Relaxed surfaces of Fe (Im-3m)

Miller indices refer to the conventional cell with roughly a = 2.9 Å. A slab's termination, or an adsorbate's site, needn't be the most stable one. Unless it was free, the lattice is the bulk crystal's, which may come from another functional.

A (110) slab with CO2H added as an adsorbate (CFe35HO2, net moment 86.8 μB), relaxed in RPBE with the first 21 atoms held:
39
Lattice="-4.1296 4.6721 0 -6.6074 -2.3361 0 0 0 22.2323" pbc="T T F"
Fe -7.433 0 5.793
Fe -4.956 0 5.793
Fe -2.478 0 5.793
Fe 0 0 5.793
Fe -8.259 2.336 5.793
Fe -5.781 2.336 5.793
Fe -3.304 2.336 5.793
Fe -5.781 -1.168 7.823
Fe -3.304 -1.168 7.823
Fe -9.085 1.168 7.823
Fe -6.607 1.168 7.823
Fe -4.13 1.168 7.823
Fe -1.652 1.168 7.823
Fe -4.956 3.504 7.823
Fe -7.433 0 9.866
Fe -4.956 0 9.866
Fe -2.478 0 9.866
Fe 0 0 9.866
Fe -8.259 2.336 9.866
Fe -5.781 2.336 9.866
Fe -3.304 2.336 9.866
Fe -5.779 -1.167 11.928
Fe -9.081 1.173 11.919
Fe -6.607 1.166 11.921
Fe -4.142 1.16 11.92
Fe -1.658 1.166 11.877
Fe -7.444 3.495 11.932
Fe -4.958 3.497 11.898
Fe -7.443 -0.035 13.897
Fe -2.451 0.03 13.905
Fe -3.313 2.313 13.93
Fe -5.803 2.353 13.937
Fe -4.185 4.638 13.912
Fe -4.947 0.019 14.02
Fe -8.32 2.259 14.033
C -3.134 -0.502 15.609
O -4.166 -1.306 15.715
H -1.943 0.516 16.646
O -2.691 -0.088 16.82

A (110) slab with CO2H added as an adsorbate (CFe35HO2, net moment 86.9 μB), relaxed in RPBE with the first 21 atoms held:
39
Lattice="-4.1296 4.6721 0 -6.6074 -2.3361 0 0 0 22.2323" pbc="T T F"
Fe -7.433 0 5.793
Fe -4.956 0 5.793
Fe -2.478 0 5.793
Fe 0 0 5.793
Fe -8.259 2.336 5.793
Fe -5.781 2.336 5.793
Fe -3.304 2.336 5.793
Fe -5.781 -1.168 7.823
Fe -3.304 -1.168 7.823
Fe -9.085 1.168 7.823
Fe -6.607 1.168 7.823
Fe -4.13 1.168 7.823
Fe -1.652 1.168 7.823
Fe -4.956 3.504 7.823
Fe -7.433 0 9.866
Fe -4.956 0 9.866
Fe -2.478 0 9.866
Fe 0 0 9.866
Fe -8.259 2.336 9.866
Fe -5.781 2.336 9.866
Fe -3.304 2.336 9.866
Fe -5.787 -1.171 11.908
Fe -3.298 -1.162 11.92
Fe -9.089 1.168 11.907
Fe -6.6 1.172 11.91
Fe -4.126 1.167 11.916
Fe -1.657 1.167 11.919
Fe -4.959 3.507 11.92
Fe -7.447 0.023 13.917
Fe -4.958 -0.024 13.923
Fe -8.26 2.334 13.913
Fe -3.323 2.345 13.937
Fe -6.563 -2.286 13.966
Fe -2.48 0.022 13.985
Fe -5.8 2.273 13.969
C -4.273 3.023 15.49
O -5.359 3.795 15.513
H -3.072 2.159 16.671
O -3.861 2.73 16.756

A (110) slab with CO2H added as an adsorbate (CFe35HO2, net moment 87.9 μB), relaxed in RPBE with the first 21 atoms held:
39
Lattice="-4.1296 4.6721 0 -6.6074 -2.3361 0 0 0 22.2323" pbc="T T F"
Fe -7.433 0 5.793
Fe -4.956 0 5.793
Fe -2.478 0 5.793
Fe 0 0 5.793
Fe -8.259 2.336 5.793
Fe -5.781 2.336 5.793
Fe -3.304 2.336 5.793
Fe -5.781 -1.168 7.823
Fe -3.304 -1.168 7.823
Fe -9.085 1.168 7.823
Fe -6.607 1.168 7.823
Fe -4.13 1.168 7.823
Fe -1.652 1.168 7.823
Fe -4.956 3.504 7.823
Fe -7.433 0 9.866
Fe -4.956 0 9.866
Fe -2.478 0 9.866
Fe 0 0 9.866
Fe -8.259 2.336 9.866
Fe -5.781 2.336 9.866
Fe -3.304 2.336 9.866
Fe -5.782 -1.168 11.911
Fe -9.07 1.179 11.937
Fe -6.625 1.158 11.936
Fe -4.131 1.169 11.879
Fe -1.641 1.186 11.916
Fe -7.446 3.487 11.916
Fe -4.956 3.504 11.878
Fe -4.952 0.031 13.885
Fe -2.48 0 13.873
Fe -3.322 2.31 13.9
Fe -5.768 2.362 13.9
Fe -4.137 4.642 13.885
Fe -7.441 -0.035 14.123
Fe -8.255 2.374 14.122
O -7.524 0.083 16.137
O -8.2 2.25 16.136
C -7.866 1.165 16.711
H -7.876 1.163 17.817

A (110) slab with CO2H added as an adsorbate (CFe35HO2, net moment 87.9 μB), relaxed in RPBE with the first 21 atoms held:
39
Lattice="-4.1296 4.6721 0 -6.6074 -2.3361 0 0 0 22.2323" pbc="T T F"
Fe -7.433 0 5.793
Fe -4.956 0 5.793
Fe -2.478 0 5.793
Fe 0 0 5.793
Fe -8.259 2.336 5.793
Fe -5.781 2.336 5.793
Fe -3.304 2.336 5.793
Fe -5.781 -1.168 7.823
Fe -3.304 -1.168 7.823
Fe -9.085 1.168 7.823
Fe -6.607 1.168 7.823
Fe -4.13 1.168 7.823
Fe -1.652 1.168 7.823
Fe -4.956 3.504 7.823
Fe -7.433 0 9.866
Fe -4.956 0 9.866
Fe -2.478 0 9.866
Fe 0 0 9.866
Fe -8.259 2.336 9.866
Fe -5.781 2.336 9.866
Fe -3.304 2.336 9.866
Fe -5.785 -1.185 11.935
Fe -9.082 1.185 11.935
Fe -6.612 1.171 11.894
Fe -4.13 1.168 11.884
Fe -1.647 1.165 11.894
Fe -7.446 3.488 11.913
Fe -4.943 3.52 11.913
Fe -7.433 0 13.878
Fe -4.949 0.022 13.897
Fe -2.485 0 13.879
Fe -5.774 2.336 13.879
Fe -3.31 2.314 13.897
Fe -8.235 2.347 14.131
Fe -4.153 4.661 14.131
O -10.632 2.291 16.147
O -8.364 2.379 16.147
C -9.498 2.335 16.722
H -9.498 2.334 17.828
